Relaxed structures: P63/mmc Co(10-10) on Cmcm BaCu4S3(010)

4 cells of Co(10-10) on 1 of BaCu4S3(010), with [0001] along [100]; the film is strained by +2.2% and −1.9% in the plane and −0.2% along its normal. The learned potential PET-MAD placed the film on the substrate, for up to three pairs of terminations. DFT then relaxed up to 6 Å on each side of the interface, with the rest of the substrate held and the rest of the film rigid, and the same atoms of each slab alone.

The interface (8 Ba, 48 Co, 32 Cu and 24 S atoms), relaxed in r2SCAN+rVV10:
112
Lattice="3.9271 0 0 0 10.0821 0 0 0 53.76" pbc="T T F"
Ba 1.961 7.564 7.032
S 3.924 5.334 7.52
S 3.924 9.792 7.523
Cu 1.959 0.532 8.274
Cu 1.958 4.506 8.27
S 1.959 2.521 9.301
Cu 3.926 6.288 9.601
Cu 0.006 8.836 9.6
Cu 3.92 1.277 9.792
Cu 3.924 3.766 9.792
S 1.964 7.561 10.37
Cu 1.962 5.28 11.015
Cu 1.963 9.84 11.018
S 0 0.512 11.897
S 0 4.529 11.897
Ba 0 7.562 13.27
Ba 1.964 2.521 13.366
S 1.964 5.554 14.739
S 1.964 9.57 14.739
Cu 0 0.222 15.558
Cu 0 4.819 15.558
S 0 2.521 16.059
Cu 1.964 1.279 16.909
Cu 1.964 3.762 16.909
Cu 1.964 6.32 16.862
Cu 1.964 8.803 16.862
S 0 7.562 17.712
Cu 0 5.263 18.213
Cu 0 9.86 18.213
S 1.964 0.512 19.032
S 1.964 4.529 19.032
Ba 1.964 7.562 20.405
Ba 0 2.521 20.501
S 0 5.554 21.874
S 0 9.57 21.874
Cu 1.964 0.222 22.693
Cu 1.964 4.819 22.693
S 1.964 2.521 23.194
Cu 0 1.279 24.044
Cu 0 3.762 24.044
Cu 0 6.32 23.997
Cu 0 8.803 23.997
S 1.964 7.562 24.847
Cu 1.964 5.263 25.348
Cu 1.964 9.86 25.348
S 0 0.512 26.168
S 0 4.529 26.168
Ba 0 7.562 27.541
Ba 1.964 2.521 27.636
S 1.964 5.554 29.009
S 1.964 9.57 29.009
Cu 3.911 0.16 29.812
Cu 0.014 5.132 30.032
S 3.897 2.424 30.177
Cu 1.926 3.64 30.584
Cu 1.547 8.503 30.958
Cu 1.904 1.012 31.169
Cu 2.049 5.998 31.408
S 3.556 7.828 31.81
Ba 3.735 3.102 33.138
S 1.739 0.576 33.395
S 1.706 5.492 33.627
Cu 3.696 9.321 33.76
Cu 3.695 6.797 33.887
Co 1.735 9.297 35.377
Co 1.739 1.756 35.465
Co 1.735 6.805 35.493
Co 1.742 4.232 35.563
Co 3.698 0.474 36.138
Co 3.697 8.081 36.103
Co 3.701 2.978 36.233
Co 3.698 5.539 36.188
Co 1.734 0.478 37.515
Co 1.737 2.983 37.636
Co 1.736 5.53 37.588
Co 1.734 8.061 37.577
Co 3.697 1.714 38.284
Co 3.696 4.27 38.28
Co 3.696 6.808 38.253
Co 3.696 9.301 38.254
Co 1.732 1.729 39.721
Co 1.732 4.266 39.726
Co 1.732 6.796 39.705
Co 1.732 9.308 39.696
Co 3.695 0.471 40.402
Co 3.695 3.001 40.389
Co 3.696 5.537 40.393
Co 3.695 8.049 40.39
Co 1.731 0.483 41.824
Co 1.731 3.004 41.824
Co 1.731 5.524 41.824
Co 1.731 8.045 41.824
Co 3.695 1.744 42.535
Co 3.695 4.264 42.535
Co 3.695 6.785 42.535
Co 3.695 9.305 42.535
Co 1.731 1.744 43.956
Co 1.731 4.264 43.956
Co 1.731 6.785 43.956
Co 1.731 9.305 43.956
Co 3.695 0.483 44.667
Co 3.695 3.004 44.667
Co 3.695 5.524 44.667
Co 3.695 8.045 44.667
Co 1.731 0.483 46.089
Co 1.731 3.004 46.089
Co 1.731 5.524 46.089
Co 1.731 8.045 46.089
Co 3.695 1.744 46.8
Co 3.695 4.264 46.8
Co 3.695 6.785 46.8
Co 3.695 9.305 46.8

The slab of Cmcm BaCu4S3(010) alone (8 Ba, 32 Cu and 24 S atoms), relaxed in r2SCAN+rVV10:
64
Lattice="3.9271 0 0 0 10.0821 0 0 0 40.32" pbc="T T F"
Ba 1.961 7.564 6.738
S 3.924 5.334 7.226
S 3.924 9.792 7.229
Cu 1.959 0.532 7.98
Cu 1.958 4.506 7.976
S 1.959 2.521 9.007
Cu 3.926 6.288 9.307
Cu 0.006 8.836 9.306
Cu 3.92 1.277 9.498
Cu 3.924 3.766 9.498
S 1.964 7.561 10.077
Cu 1.962 5.28 10.721
Cu 1.963 9.84 10.724
S 0 0.512 11.603
S 0 4.529 11.603
Ba 0 7.562 12.976
Ba 1.964 2.521 13.072
S 1.964 5.554 14.445
S 1.964 9.57 14.445
Cu 0 0.222 15.264
Cu 0 4.819 15.264
S 0 2.521 15.765
Cu 1.964 1.279 16.615
Cu 1.964 3.762 16.615
Cu 1.964 6.32 16.568
Cu 1.964 8.803 16.568
S 0 7.562 17.418
Cu 0 5.263 17.919
Cu 0 9.86 17.919
S 1.964 0.512 18.738
S 1.964 4.529 18.738
Ba 1.964 7.562 20.112
Ba 0 2.521 20.207
S 0 5.554 21.58
S 0 9.57 21.58
Cu 1.964 0.222 22.399
Cu 1.964 4.819 22.399
S 1.964 2.521 22.901
Cu 0 6.32 23.703
Cu 0 8.803 23.703
Cu 0 1.279 23.75
Cu 0 3.762 23.75
S 1.964 7.562 24.553
Cu 1.964 5.263 25.055
Cu 1.964 9.86 25.055
S 0 0.512 25.874
S 0 4.529 25.874
Ba 0 7.562 27.247
Ba 1.964 2.521 27.342
S 1.964 5.554 28.715
S 1.964 9.57 28.715
Cu 3.926 0.227 29.591
Cu 0.001 4.811 29.591
S 0.003 2.518 30.266
Cu 1.973 6.305 30.819
Cu 1.974 8.799 30.812
Cu 1.955 1.237 31.002
Cu 1.966 3.784 30.999
S 0.008 7.558 31.321
Cu 0.008 5.591 32.372
Cu 0.01 9.526 32.37
S 1.973 0.281 33.097
S 1.971 4.75 33.092
Ba 0.008 2.516 33.56

The strained slab of P63/mmc Co(10-10) alone (48 Co atoms), relaxed in r2SCAN+rVV10:
48
Lattice="3.9271 0 0 0 10.0821 0 0 0 25.6" pbc="T T F"
Co 1.728 1.746 7.217
Co 1.728 4.266 7.217
Co 1.728 6.787 7.217
Co 1.728 9.307 7.217
Co 3.691 0.485 7.815
Co 3.691 3.006 7.815
Co 3.691 5.526 7.815
Co 3.691 8.047 7.815
Co 1.728 0.485 9.264
Co 1.728 3.006 9.264
Co 1.728 5.526 9.264
Co 1.728 8.047 9.264
Co 3.691 1.746 9.936
Co 3.691 4.266 9.936
Co 3.691 6.787 9.936
Co 3.691 9.307 9.936
Co 1.728 1.746 11.4
Co 1.728 4.266 11.4
Co 1.728 6.787 11.4
Co 1.728 9.307 11.4
Co 3.691 0.485 12.076
Co 3.691 3.006 12.076
Co 3.691 5.526 12.076
Co 3.691 8.047 12.076
Co 1.728 0.485 13.511
Co 1.728 3.006 13.511
Co 1.728 5.526 13.511
Co 1.728 8.047 13.511
Co 3.691 1.746 14.222
Co 3.691 4.266 14.222
Co 3.691 6.787 14.222
Co 3.691 9.307 14.222
Co 1.728 1.746 15.643
Co 1.728 4.266 15.643
Co 1.728 6.787 15.643
Co 1.728 9.307 15.643
Co 3.691 0.485 16.354
Co 3.691 3.006 16.354
Co 3.691 5.526 16.354
Co 3.691 8.047 16.354
Co 1.728 0.485 17.775
Co 1.728 3.006 17.775
Co 1.728 5.526 17.775
Co 1.728 8.047 17.775
Co 3.691 1.746 18.486
Co 3.691 4.266 18.486
Co 3.691 6.787 18.486
Co 3.691 9.307 18.486
